Relaxed structures from a DFT study of the ligand transfer O* + CCl4 → O-CCl3* + Cl*, which hands Cl to a top Hf atom (originally bonded to 5 O) on bare amorphous HfO2

They can include metastable forms and reference structures, such as a clean host or a free molecule. Learned potentials proposed many of the starting structures, and made any amorphous part.

A slab (H6Hf28O59), relaxed in r2SCAN+rVV10 with the first 49 atoms held:
93
Lattice="11.0452 0 0 -0.3012 10.8186 0 0 0 27.5" pbc="T T F"
H 3.936 6.808 6
O 4.147 7.473 6.655
H 0.503 1.544 7.021
H 2.618 3.776 7.005
O 1.034 0.885 7.479
O 1.971 3.436 7.627
H 6.892 8.544 7.691
O 1.544 9.102 7.869
O 9.528 8.735 8.066
Hf 3.057 7.979 8.209
H 4.377 10.627 8.22
O 2.018 6.307 8.3
O 4.565 9.685 8.312
O 6.901 8.257 8.61
Hf -0.088 9.996 8.559
O 10.165 4.413 8.75
Hf 2.333 1.742 8.914
O 4.261 1.958 8.916
Hf 1.026 4.792 8.981
H 6.879 6.044 8.958
O 9.872 0.572 9.287
O 6.962 5.309 9.578
O 7.571 2.533 9.751
Hf 8.725 8.243 9.782
O 1.72 0.124 9.932
Hf 5.617 9.168 10.042
O 1.548 3.061 10.13
Hf 8.717 4.309 10.109
O 3.958 7.954 10.117
Hf 5.618 2.347 10.356
O 9.403 6.454 10.389
O 10.53 9.066 10.431
O 5.564 0.263 10.567
Hf 8.797 1.012 10.78
O 7.66 9.826 10.836
O 0.983 5.385 10.872
O 5.046 4.194 10.951
O 6.887 7.56 10.973
O 9.74 2.813 11.215
Hf 6.206 5.764 11.69
O 1.466 8.172 11.661
Hf 0.733 10.249 11.7
Hf -0.152 6.857 11.828
Hf 0.517 3.438 11.92
O 7.726 4.499 11.956
O 4.279 2.079 12.061
O 6.846 1.814 12.203
Hf 3.387 7.977 12.179
O 5.192 9.052 12.168
O 9.956 0.18 12.289
O 4.14 6.128 12.336
O 0.998 1.497 12.383
O 2.831 10.187 12.49
Hf 5.105 0.28 12.63
O 10.293 5.05 12.594
Hf 3.98 3.96 12.727
Hf 7.379 8.724 12.753
O 9.425 8.085 12.855
O 2.004 4.173 13.183
O 6.751 6.898 13.415
O 5.725 4.438 13.636
O 6.656 10.437 13.587
Hf 7.403 3.09 13.654
O 0.485 9.911 13.782
O 0.496 6.808 13.896
Hf 10.748 1.032 14.032
O -0.079 3.122 14.178
O 3.054 8.139 14.265
O 8.749 1.655 14.408
O 4.43 0.326 14.508
O 3.765 2.969 14.557
Hf 10.317 5.108 14.578
O 8.347 4.689 14.701
Hf 10.236 8.568 14.809
O 7.924 8.665 14.943
Hf 2.338 10.183 14.909
O 1.537 1.279 15.126
Hf 1.894 3.319 15.05
O 6.268 2.476 15.2
Hf 7.537 6.521 15.204
Hf 1.965 6.803 15.289
Hf 7.639 10.775 15.277
O 9.676 10.442 15.451
O 3.356 5.312 15.561
O 9.549 6.765 15.612
Hf 5.044 4.179 15.799
O 0.854 4.963 15.828
O 0.991 8.444 15.934
Hf 4.919 1.069 16.335
O 6.239 5.717 16.356
O 6.633 0.134 16.695
O 3.105 10.614 16.669
O 4.482 2.853 17.143

A slab (CCl4H6Hf28O59), relaxed in r2SCAN+rVV10 with the first 49 atoms held:
98
Lattice="11.0452 0 0 -0.3012 10.8186 0 0 0 27.5" pbc="T T F"
H 3.936 6.808 6
O 4.147 7.473 6.655
H 0.503 1.544 7.021
H 2.618 3.776 7.005
O 1.034 0.885 7.479
O 1.971 3.436 7.627
H 6.892 8.544 7.691
O 1.544 9.102 7.869
O 9.528 8.735 8.066
Hf 3.057 7.979 8.209
H 4.377 10.627 8.22
O 2.018 6.307 8.3
O 4.565 9.685 8.312
O 6.901 8.257 8.61
Hf -0.088 9.996 8.559
O 10.165 4.413 8.75
Hf 2.333 1.742 8.914
O 4.261 1.958 8.916
Hf 1.026 4.792 8.981
H 6.879 6.044 8.958
O 9.872 0.572 9.287
O 6.962 5.309 9.578
O 7.571 2.533 9.751
Hf 8.725 8.243 9.782
O 1.72 0.124 9.932
Hf 5.617 9.168 10.042
O 1.548 3.061 10.13
Hf 8.717 4.309 10.109
O 3.958 7.954 10.117
Hf 5.618 2.347 10.356
O 9.403 6.454 10.389
O 10.53 9.066 10.431
O 5.564 0.263 10.567
Hf 8.797 1.012 10.78
O 7.66 9.826 10.836
O 0.983 5.385 10.872
O 5.046 4.194 10.951
O 6.887 7.56 10.973
O 9.74 2.813 11.215
Hf 6.206 5.764 11.69
O 1.466 8.172 11.661
Hf 0.733 10.249 11.7
Hf -0.152 6.857 11.828
Hf 0.517 3.438 11.92
O 7.726 4.499 11.956
O 4.279 2.079 12.061
O 6.846 1.814 12.203
Hf 3.387 7.977 12.179
O 5.192 9.052 12.168
O 9.95 0.17 12.287
O 4.136 6.124 12.342
O 0.989 1.49 12.369
O 2.833 10.193 12.498
Hf 5.116 0.28 12.627
O 10.291 5.05 12.588
Hf 3.977 3.952 12.741
Hf 7.38 8.72 12.751
O 9.419 8.079 12.853
O 2.008 4.158 13.196
O 6.752 6.894 13.414
O 5.721 4.438 13.649
O 6.662 10.434 13.585
Hf 7.407 3.093 13.652
O 0.488 9.897 13.773
O 0.496 6.821 13.888
Hf 10.737 1.023 14.017
O -0.082 3.116 14.162
O 3.058 8.152 14.26
O 8.743 1.65 14.4
O 4.447 0.338 14.501
O 3.749 2.986 14.615
Hf 10.329 5.112 14.567
O 8.358 4.682 14.703
Hf 10.247 8.561 14.802
O 7.922 8.659 14.947
Hf 2.354 10.192 14.889
O 1.531 1.243 15.082
Hf 1.862 3.276 15.087
O 6.274 2.48 15.194
Hf 7.553 6.523 15.2
Hf 1.979 6.805 15.289
Hf 7.642 10.769 15.275
O 9.676 10.432 15.435
O 3.408 5.384 15.623
O 9.56 6.762 15.614
Hf 5.059 4.216 15.814
O 0.876 4.987 15.791
O 0.996 8.443 15.944
Hf 4.943 1.099 16.323
O 6.277 5.727 16.378
O 6.637 0.138 16.695
O 3.113 10.657 16.657
O 4.582 2.885 17.191
Cl 10.103 2.503 17.257
Cl 1.93 2.698 17.927
Cl 0.481 0.229 18.334
C 0.331 1.965 18.392
Cl -0.064 2.522 20.014

A slab (CCl4H6Hf28O59), relaxed in r2SCAN+rVV10 with the first 49 atoms held:
98
Lattice="11.0452 0 0 -0.3012 10.8186 0 0 0 27.5" pbc="T T F"
H 3.936 6.808 6
O 4.147 7.473 6.655
H 0.503 1.544 7.021
H 2.618 3.776 7.005
O 1.034 0.885 7.479
O 1.971 3.436 7.627
H 6.892 8.544 7.691
O 1.544 9.102 7.869
O 9.528 8.735 8.066
Hf 3.057 7.979 8.209
H 4.377 10.627 8.22
O 2.018 6.307 8.3
O 4.565 9.685 8.312
O 6.901 8.257 8.61
Hf -0.088 9.996 8.559
O 10.165 4.413 8.75
Hf 2.333 1.742 8.914
O 4.261 1.958 8.916
Hf 1.026 4.792 8.981
H 6.879 6.044 8.958
O 9.872 0.572 9.287
O 6.962 5.309 9.578
O 7.571 2.533 9.751
Hf 8.725 8.243 9.782
O 1.72 0.124 9.932
Hf 5.617 9.168 10.042
O 1.548 3.061 10.13
Hf 8.717 4.309 10.109
O 3.958 7.954 10.117
Hf 5.618 2.347 10.356
O 9.403 6.454 10.389
O 10.53 9.066 10.431
O 5.564 0.263 10.567
Hf 8.797 1.012 10.78
O 7.66 9.826 10.836
O 0.983 5.385 10.872
O 5.046 4.194 10.951
O 6.887 7.56 10.973
O 9.74 2.813 11.215
Hf 6.206 5.764 11.69
O 1.466 8.172 11.661
Hf 0.733 10.249 11.7
Hf -0.152 6.857 11.828
Hf 0.517 3.438 11.92
O 7.726 4.499 11.956
O 4.279 2.079 12.061
O 6.846 1.814 12.203
Hf 3.387 7.977 12.179
O 5.192 9.052 12.168
O 9.947 0.173 12.291
O 4.136 6.123 12.34
O 0.983 1.495 12.37
O 2.829 10.195 12.491
Hf 5.107 0.279 12.627
O 10.295 5.046 12.592
Hf 3.977 3.953 12.74
Hf 7.38 8.722 12.749
O 9.419 8.078 12.853
O 2.006 4.154 13.197
O 6.748 6.898 13.415
O 5.723 4.437 13.647
O 6.659 10.435 13.581
Hf 7.409 3.091 13.652
O 0.481 9.903 13.776
O 0.489 6.826 13.887
Hf 10.743 1.028 14.022
O -0.082 3.116 14.201
O 3.063 8.149 14.255
O 8.746 1.649 14.4
O 4.447 0.319 14.507
O 3.759 2.977 14.603
Hf 10.324 5.111 14.572
O 8.35 4.691 14.696
Hf 10.245 8.56 14.804
O 7.927 8.664 14.942
Hf 2.344 10.193 14.902
O 1.552 1.251 15.071
Hf 1.88 3.291 15.094
O 6.275 2.475 15.195
Hf 7.548 6.525 15.199
Hf 1.979 6.806 15.281
Hf 7.636 10.773 15.27
O 9.675 10.436 15.453
O 3.399 5.359 15.603
O 9.556 6.763 15.622
Hf 5.063 4.208 15.807
O 0.879 5.003 15.78
O 1.002 8.446 15.933
Hf 4.936 1.091 16.324
O 6.269 5.728 16.374
O 6.632 0.131 16.692
O 3.099 10.664 16.667
O 4.562 2.879 17.182
Cl 10.565 1.413 17.625
Cl 1.963 2.941 17.973
Cl 10.365 4.196 18.406
C 0.254 2.709 18.571
Cl 0.366 2.25 20.264

A slab (CCl4H6Hf28O59), relaxed in r2SCAN+rVV10 with the first 49 atoms held:
98
Lattice="11.0452 0 0 -0.3012 10.8186 0 0 0 27.5" pbc="T T F"
H 3.936 6.808 6
O 4.147 7.473 6.655
H 0.503 1.544 7.021
H 2.618 3.776 7.005
O 1.034 0.885 7.479
O 1.971 3.436 7.627
H 6.892 8.544 7.691
O 1.544 9.102 7.869
O 9.528 8.735 8.066
Hf 3.057 7.979 8.209
H 4.377 10.627 8.22
O 2.018 6.307 8.3
O 4.565 9.685 8.312
O 6.901 8.257 8.61
Hf -0.088 9.996 8.559
O 10.165 4.413 8.75
Hf 2.333 1.742 8.914
O 4.261 1.958 8.916
Hf 1.026 4.792 8.981
H 6.879 6.044 8.958
O 9.872 0.572 9.287
O 6.962 5.309 9.578
O 7.571 2.533 9.751
Hf 8.725 8.243 9.782
O 1.72 0.124 9.932
Hf 5.617 9.168 10.042
O 1.548 3.061 10.13
Hf 8.717 4.309 10.109
O 3.958 7.954 10.117
Hf 5.618 2.347 10.356
O 9.403 6.454 10.389
O 10.53 9.066 10.431
O 5.564 0.263 10.567
Hf 8.797 1.012 10.78
O 7.66 9.826 10.836
O 0.983 5.385 10.872
O 5.046 4.194 10.951
O 6.887 7.56 10.973
O 9.74 2.813 11.215
Hf 6.206 5.764 11.69
O 1.466 8.172 11.661
Hf 0.733 10.249 11.7
Hf -0.152 6.857 11.828
Hf 0.517 3.438 11.92
O 7.726 4.499 11.956
O 4.279 2.079 12.061
O 6.846 1.814 12.203
Hf 3.387 7.977 12.179
O 5.192 9.052 12.168
O 9.947 0.183 12.29
O 4.148 6.129 12.332
O 0.994 1.497 12.379
O 2.828 10.185 12.493
Hf 5.103 0.281 12.63
O 10.301 5.054 12.601
Hf 3.987 3.96 12.733
Hf 7.376 8.725 12.75
O 9.421 8.08 12.848
O 2.012 4.153 13.172
O 6.751 6.897 13.411
Hf 7.417 3.093 13.648
O 5.735 4.431 13.64
O 6.658 10.442 13.58
O 0.474 9.924 13.767
O 0.507 6.812 13.919
Hf 10.743 1.037 14.028
O -0.074 3.127 14.181
O 3.054 8.133 14.275
O 8.748 1.658 14.408
O 4.437 0.295 14.51
O 3.777 2.938 14.559
Hf 10.344 5.123 14.586
O 8.369 4.693 14.69
Hf 10.232 8.575 14.797
O 7.917 8.666 14.941
Hf 2.319 10.176 14.907
Hf 1.903 3.311 15.038
O 1.534 1.274 15.124
O 6.282 2.475 15.206
Hf 7.55 6.516 15.192
Hf 2 6.805 15.342
Hf 7.632 10.778 15.273
O 9.666 10.448 15.446
O 3.381 5.3 15.458
O 9.556 6.773 15.624
Hf 5.059 4.168 15.786
O 0.883 4.956 15.84
O 0.97 8.518 15.894
Hf 4.91 1.06 16.324
O 6.261 5.698 16.343
O 6.621 0.117 16.698
O 3.091 10.625 16.673
O 4.481 2.847 17.146
Cl 2.414 7.59 17.955
Cl 5.211 7.897 18.623
Cl 4.002 5.248 18.747
C 3.775 6.968 19.018
Cl 3.284 7.269 20.685

A slab (CCl4H6Hf28O59), relaxed in r2SCAN+rVV10 with the first 49 atoms held:
98
Lattice="11.0452 0 0 -0.3012 10.8186 0 0 0 27.5" pbc="T T F"
H 3.936 6.808 6
O 4.147 7.473 6.655
H 0.503 1.544 7.021
H 2.618 3.776 7.005
O 1.034 0.885 7.479
O 1.971 3.436 7.627
H 6.892 8.544 7.691
O 1.544 9.102 7.869
O 9.528 8.735 8.066
Hf 3.057 7.979 8.209
H 4.377 10.627 8.22
O 2.018 6.307 8.3
O 4.565 9.685 8.312
O 6.901 8.257 8.61
Hf -0.088 9.996 8.559
O 10.165 4.413 8.75
Hf 2.333 1.742 8.914
O 4.261 1.958 8.916
Hf 1.026 4.792 8.981
H 6.879 6.044 8.958
O 9.872 0.572 9.287
O 6.962 5.309 9.578
O 7.571 2.533 9.751
Hf 8.725 8.243 9.782
O 1.72 0.124 9.932
Hf 5.617 9.168 10.042
O 1.548 3.061 10.13
Hf 8.717 4.309 10.109
O 3.958 7.954 10.117
Hf 5.618 2.347 10.356
O 9.403 6.454 10.389
O 10.53 9.066 10.431
O 5.564 0.263 10.567
Hf 8.797 1.012 10.78
O 7.66 9.826 10.836
O 0.983 5.385 10.872
O 5.046 4.194 10.951
O 6.887 7.56 10.973
O 9.74 2.813 11.215
Hf 6.206 5.764 11.69
O 1.466 8.172 11.661
Hf 0.733 10.249 11.7
Hf -0.152 6.857 11.828
Hf 0.517 3.438 11.92
O 7.726 4.499 11.956
O 4.279 2.079 12.061
O 6.846 1.814 12.203
Hf 3.387 7.977 12.179
O 5.192 9.052 12.168
O 9.98 0.167 12.269
O 4.154 6.148 12.333
O 1.01 1.48 12.368
O 2.852 10.215 12.514
Hf 5.186 0.313 12.606
O 10.331 5.071 12.625
Hf 7.357 8.711 12.743
Hf 4.001 3.962 12.753
O 9.387 8.077 12.803
O 2.023 4.114 13.128
O 6.719 6.891 13.41
Hf 7.446 3.107 13.648
O 5.763 4.423 13.634
O 6.696 10.452 13.556
O 0.504 9.852 13.819
Hf 10.753 1.032 14.015
O 0.446 6.9 14.022
O -0.064 3.125 14.165
O 2.897 8.187 14.311
O 8.755 1.663 14.387
O 4.55 0.354 14.478
O 3.796 2.86 14.532
Hf 10.385 5.158 14.614
O 8.389 4.674 14.673
Hf 2.432 10.29 14.732
Hf 10.099 8.525 14.754
O 7.915 8.654 14.89
Hf 1.924 3.284 14.995
O 1.546 1.267 15.075
O 6.317 2.494 15.229
O 3.422 5.218 15.153
Hf 7.505 6.454 15.19
Hf 7.648 10.787 15.264
O 9.664 10.456 15.363
Hf 2.185 6.704 15.498
O 9.473 6.728 15.6
Hf 5.08 4.113 15.77
O 0.957 4.932 15.828
Hf 4.932 1.056 16.341
O 6.247 5.631 16.362
O 0.553 8.286 16.378
O 3.107 10.623 16.554
O 6.651 0.128 16.694
O 4.436 2.841 17.12
Cl 3.413 7.299 17.421
C 0.164 8.325 17.656
Cl 9.406 8.786 17.82
Cl 0.268 6.707 18.438
Cl 1.042 9.511 18.621

A slab (CCl4H6Hf28O59), relaxed in r2SCAN+rVV10 with the first 49 atoms held:
98
Lattice="11.0452 0 0 -0.3012 10.8186 0 0 0 27.5" pbc="T T F"
H 3.936 6.808 6
O 4.147 7.473 6.655
H 0.503 1.544 7.021
H 2.618 3.776 7.005
O 1.034 0.885 7.479
O 1.971 3.436 7.627
H 6.892 8.544 7.691
O 1.544 9.102 7.869
O 9.528 8.735 8.066
Hf 3.057 7.979 8.209
H 4.377 10.627 8.22
O 2.018 6.307 8.3
O 4.565 9.685 8.312
O 6.901 8.257 8.61
Hf -0.088 9.996 8.559
O 10.165 4.413 8.75
Hf 2.333 1.742 8.914
O 4.261 1.958 8.916
Hf 1.026 4.792 8.981
H 6.879 6.044 8.958
O 9.872 0.572 9.287
O 6.962 5.309 9.578
O 7.571 2.533 9.751
Hf 8.725 8.243 9.782
O 1.72 0.124 9.932
Hf 5.617 9.168 10.042
O 1.548 3.061 10.13
Hf 8.717 4.309 10.109
O 3.958 7.954 10.117
Hf 5.618 2.347 10.356
O 9.403 6.454 10.389
O 10.53 9.066 10.431
O 5.564 0.263 10.567
Hf 8.797 1.012 10.78
O 7.66 9.826 10.836
O 0.983 5.385 10.872
O 5.046 4.194 10.951
O 6.887 7.56 10.973
O 9.74 2.813 11.215
Hf 6.206 5.764 11.69
O 1.466 8.172 11.661
Hf 0.733 10.249 11.7
Hf -0.152 6.857 11.828
Hf 0.517 3.438 11.92
O 7.726 4.499 11.956
O 4.279 2.079 12.061
O 6.846 1.814 12.203
Hf 3.387 7.977 12.179
O 5.192 9.052 12.168
O 9.931 0.187 12.297
O 4.135 6.126 12.329
O 0.964 1.512 12.383
O 2.827 10.195 12.46
Hf 5.081 0.271 12.634
O 10.293 5.045 12.611
Hf 3.975 3.952 12.719
Hf 7.379 8.734 12.748
O 9.44 8.062 12.855
O 2.009 4.092 13.175
O 6.731 6.912 13.41
Hf 7.404 3.102 13.63
O 5.707 4.432 13.626
O 6.672 10.455 13.561
O 0.472 9.937 13.747
Hf 10.736 1.042 14.029
O 0.53 6.742 14.017
O -0.036 3.175 14.311
O 3.131 8.172 14.274
O 8.754 1.689 14.4
O 4.481 0.213 14.533
O 3.802 2.819 14.534
O 8.323 4.776 14.593
Hf 10.279 5.127 14.582
Hf 10.273 8.562 14.803
O 7.908 8.681 14.929
Hf 2.307 10.212 14.965
O 1.557 1.242 15.068
Hf 1.982 3.242 15.064
O 6.293 2.523 15.21
Hf 7.515 6.569 15.205
Hf 7.642 10.784 15.259
O 3.188 5.1 15.391
O 9.675 10.451 15.429
Hf 2.191 6.958 15.468
O 9.527 6.783 15.644
Hf 5.034 4.174 15.769
O 0.998 8.604 15.86
O 0.728 5.063 16.206
Hf 4.934 1.09 16.316
O 6.204 5.71 16.311
O 6.649 0.154 16.683
O 3.044 10.778 16.701
O 4.529 2.879 17.143
Cl 9.759 3.811 17.264
C 0.367 4.582 17.389
Cl 3.308 7.346 17.532
Cl 1.558 3.22 17.789
Cl 0.357 5.755 18.678

A slab (CCl4H6Hf28O59), relaxed in r2SCAN+rVV10 with the first 49 atoms held:
98
Lattice="11.0452 0 0 -0.3012 10.8186 0 0 0 27.5" pbc="T T F"
H 3.936 6.808 6
O 4.147 7.473 6.655
H 0.503 1.544 7.021
H 2.618 3.776 7.005
O 1.034 0.885 7.479
O 1.971 3.436 7.627
H 6.892 8.544 7.691
O 1.544 9.102 7.869
O 9.528 8.735 8.066
Hf 3.057 7.979 8.209
H 4.377 10.627 8.22
O 2.018 6.307 8.3
O 4.565 9.685 8.312
O 6.901 8.257 8.61
Hf -0.088 9.996 8.559
O 10.165 4.413 8.75
Hf 2.333 1.742 8.914
O 4.261 1.958 8.916
Hf 1.026 4.792 8.981
H 6.879 6.044 8.958
O 9.872 0.572 9.287
O 6.962 5.309 9.578
O 7.571 2.533 9.751
Hf 8.725 8.243 9.782
O 1.72 0.124 9.932
Hf 5.617 9.168 10.042
O 1.548 3.061 10.13
Hf 8.717 4.309 10.109
O 3.958 7.954 10.117
Hf 5.618 2.347 10.356
O 9.403 6.454 10.389
O 10.53 9.066 10.431
O 5.564 0.263 10.567
Hf 8.797 1.012 10.78
O 7.66 9.826 10.836
O 0.983 5.385 10.872
O 5.046 4.194 10.951
O 6.887 7.56 10.973
O 9.74 2.813 11.215
Hf 6.206 5.764 11.69
O 1.466 8.172 11.661
Hf 0.733 10.249 11.7
Hf -0.152 6.857 11.828
Hf 0.517 3.438 11.92
O 7.726 4.499 11.956
O 4.279 2.079 12.061
O 6.846 1.814 12.203
Hf 3.387 7.977 12.179
O 5.192 9.052 12.168
O 9.948 0.193 12.283
O 4.191 6.127 12.34
O 1.004 1.5 12.377
O 2.831 10.166 12.496
Hf 5.085 0.282 12.646
O 10.278 5.041 12.586
Hf 3.984 3.969 12.727
Hf 7.381 8.737 12.738
O 9.407 8.094 12.799
O 2.02 4.145 13.143
O 6.774 6.88 13.453
O 6.674 10.465 13.549
Hf 7.438 3.095 13.625
O 5.733 4.374 13.695
O 0.468 9.944 13.738
O 0.447 6.816 13.925
Hf 10.76 1.05 14.025
O -0.07 3.146 14.16
O 3.047 8.067 14.276
O 8.779 1.713 14.396
O 3.748 2.8 14.482
O 4.46 0.147 14.551
Hf 10.329 5.151 14.566
O 8.313 4.763 14.722
Hf 10.26 8.591 14.752
O 7.915 8.691 14.882
Hf 2.277 10.052 14.916
Hf 1.884 3.298 15.011
O 1.515 1.264 15.142
Hf 7.929 0.015 15.241
O 6.312 2.305 15.179
Hf 7.569 6.623 15.236
O 3.392 5.112 15.367
O 9.642 10.464 15.406
Hf 2.06 6.747 15.485
O 9.513 6.814 15.594
Hf 4.979 3.848 15.72
O 0.868 4.952 15.815
O 0.949 8.55 15.808
Hf 4.89 0.787 16.391
O 6.325 5.387 16.575
O 3.048 10.455 16.704
O 6.356 10.758 16.721
O 4.411 2.612 17.098
Cl 6.652 7.695 17.601
Cl 2.795 7.116 17.715
C 6.569 5.817 17.811
Cl 8.198 5.311 18.373
Cl 5.369 5.374 18.985

A slab (CCl4H6Hf28O59), relaxed in r2SCAN+rVV10 with the first 49 atoms held:
98
Lattice="11.0452 0 0 -0.3012 10.8186 0 0 0 27.5" pbc="T T F"
H 3.936 6.808 6
O 4.147 7.473 6.655
H 0.503 1.544 7.021
H 2.618 3.776 7.005
O 1.034 0.885 7.479
O 1.971 3.436 7.627
H 6.892 8.544 7.691
O 1.544 9.102 7.869
O 9.528 8.735 8.066
Hf 3.057 7.979 8.209
H 4.377 10.627 8.22
O 2.018 6.307 8.3
O 4.565 9.685 8.312
O 6.901 8.257 8.61
Hf -0.088 9.996 8.559
O 10.165 4.413 8.75
Hf 2.333 1.742 8.914
O 4.261 1.958 8.916
Hf 1.026 4.792 8.981
H 6.879 6.044 8.958
O 9.872 0.572 9.287
O 6.962 5.309 9.578
O 7.571 2.533 9.751
Hf 8.725 8.243 9.782
O 1.72 0.124 9.932
Hf 5.617 9.168 10.042
O 1.548 3.061 10.13
Hf 8.717 4.309 10.109
O 3.958 7.954 10.117
Hf 5.618 2.347 10.356
O 9.403 6.454 10.389
O 10.53 9.066 10.431
O 5.564 0.263 10.567
Hf 8.797 1.012 10.78
O 7.66 9.826 10.836
O 0.983 5.385 10.872
O 5.046 4.194 10.951
O 6.887 7.56 10.973
O 9.74 2.813 11.215
Hf 6.206 5.764 11.69
O 1.466 8.172 11.661
Hf 0.733 10.249 11.7
Hf -0.152 6.857 11.828
Hf 0.517 3.438 11.92
O 7.726 4.499 11.956
O 4.279 2.079 12.061
O 6.846 1.814 12.203
Hf 3.387 7.977 12.179
O 5.192 9.052 12.168
O 9.98 0.167 12.269
O 4.154 6.148 12.333
O 1.01 1.48 12.368
O 2.852 10.215 12.514
Hf 5.186 0.313 12.606
O 10.331 5.071 12.625
Hf 7.357 8.711 12.743
Hf 4.001 3.962 12.753
O 9.387 8.077 12.803
O 2.023 4.114 13.128
O 6.719 6.891 13.41
Hf 7.446 3.107 13.648
O 5.763 4.423 13.634
O 6.696 10.452 13.556
O 0.504 9.852 13.819
Hf 10.753 1.032 14.015
O 0.446 6.9 14.022
O -0.063 3.125 14.165
O 2.897 8.187 14.311
O 8.755 1.663 14.387
O 4.551 0.354 14.478
O 3.796 2.86 14.532
Hf 10.385 5.159 14.614
O 8.388 4.674 14.673
Hf 2.432 10.291 14.732
Hf 10.099 8.525 14.754
O 7.915 8.654 14.89
Hf 1.924 3.285 14.995
O 1.546 1.267 15.075
O 6.317 2.494 15.229
O 3.422 5.218 15.153
Hf 7.505 6.455 15.19
Hf 7.648 10.787 15.264
O 9.664 10.456 15.363
Hf 2.185 6.704 15.498
O 9.473 6.728 15.6
Hf 5.08 4.113 15.77
O 0.957 4.932 15.828
Hf 4.932 1.056 16.341
O 6.247 5.631 16.362
O 0.553 8.286 16.378
O 3.107 10.623 16.554
O 6.651 0.128 16.694
O 4.437 2.841 17.12
Cl 3.413 7.299 17.421
C 0.164 8.325 17.656
Cl 9.405 8.786 17.82
Cl 0.267 6.707 18.438
Cl 1.042 9.511 18.621

A slab (CCl4H6Hf28O59), relaxed in r2SCAN+rVV10 with the first 49 atoms held:
98
Lattice="11.0452 0 0 -0.3012 10.8186 0 0 0 27.5" pbc="T T F"
H 3.936 6.808 6
O 4.147 7.473 6.655
H 0.503 1.544 7.021
H 2.618 3.776 7.005
O 1.034 0.885 7.479
O 1.971 3.436 7.627
H 6.892 8.544 7.691
O 1.544 9.102 7.869
O 9.528 8.735 8.066
Hf 3.057 7.979 8.209
H 4.377 10.627 8.22
O 2.018 6.307 8.3
O 4.565 9.685 8.312
O 6.901 8.257 8.61
Hf -0.088 9.996 8.559
O 10.165 4.413 8.75
Hf 2.333 1.742 8.914
O 4.261 1.958 8.916
Hf 1.026 4.792 8.981
H 6.879 6.044 8.958
O 9.872 0.572 9.287
O 6.962 5.309 9.578
O 7.571 2.533 9.751
Hf 8.725 8.243 9.782
O 1.72 0.124 9.932
Hf 5.617 9.168 10.042
O 1.548 3.061 10.13
Hf 8.717 4.309 10.109
O 3.958 7.954 10.117
Hf 5.618 2.347 10.356
O 9.403 6.454 10.389
O 10.53 9.066 10.431
O 5.564 0.263 10.567
Hf 8.797 1.012 10.78
O 7.66 9.826 10.836
O 0.983 5.385 10.872
O 5.046 4.194 10.951
O 6.887 7.56 10.973
O 9.74 2.813 11.215
Hf 6.206 5.764 11.69
O 1.466 8.172 11.661
Hf 0.733 10.249 11.7
Hf -0.152 6.857 11.828
Hf 0.517 3.438 11.92
O 7.726 4.499 11.956
O 4.279 2.079 12.061
O 6.846 1.814 12.203
Hf 3.387 7.977 12.179
O 5.192 9.052 12.168
O 9.931 0.187 12.297
O 4.135 6.126 12.329
O 0.964 1.512 12.383
O 2.827 10.195 12.459
Hf 5.081 0.271 12.634
O 10.293 5.045 12.611
Hf 3.975 3.952 12.719
Hf 7.379 8.734 12.748
O 9.44 8.062 12.855
O 2.009 4.092 13.175
O 6.731 6.912 13.41
Hf 7.403 3.102 13.63
O 5.707 4.432 13.626
O 6.672 10.455 13.561
O 0.472 9.937 13.747
Hf 10.736 1.042 14.028
O 0.53 6.742 14.018
O -0.036 3.175 14.311
O 3.131 8.172 14.274
O 8.754 1.689 14.4
O 4.481 0.213 14.533
O 3.802 2.819 14.534
O 8.323 4.776 14.593
Hf 10.279 5.127 14.582
Hf 10.273 8.562 14.803
O 7.908 8.681 14.929
Hf 2.307 10.211 14.965
O 1.557 1.242 15.068
Hf 1.982 3.242 15.064
O 6.293 2.523 15.21
Hf 7.515 6.569 15.204
Hf 7.642 10.784 15.259
O 3.188 5.1 15.391
O 9.675 10.451 15.429
Hf 2.191 6.958 15.468
O 9.526 6.783 15.644
Hf 5.034 4.174 15.769
O 0.998 8.604 15.86
O 0.728 5.063 16.206
Hf 4.934 1.09 16.316
O 6.204 5.71 16.311
O 6.649 0.154 16.683
O 3.044 10.778 16.701
O 4.529 2.879 17.143
Cl 9.759 3.811 17.264
C 0.367 4.582 17.389
Cl 3.307 7.345 17.533
Cl 1.558 3.22 17.789
Cl 0.357 5.755 18.679
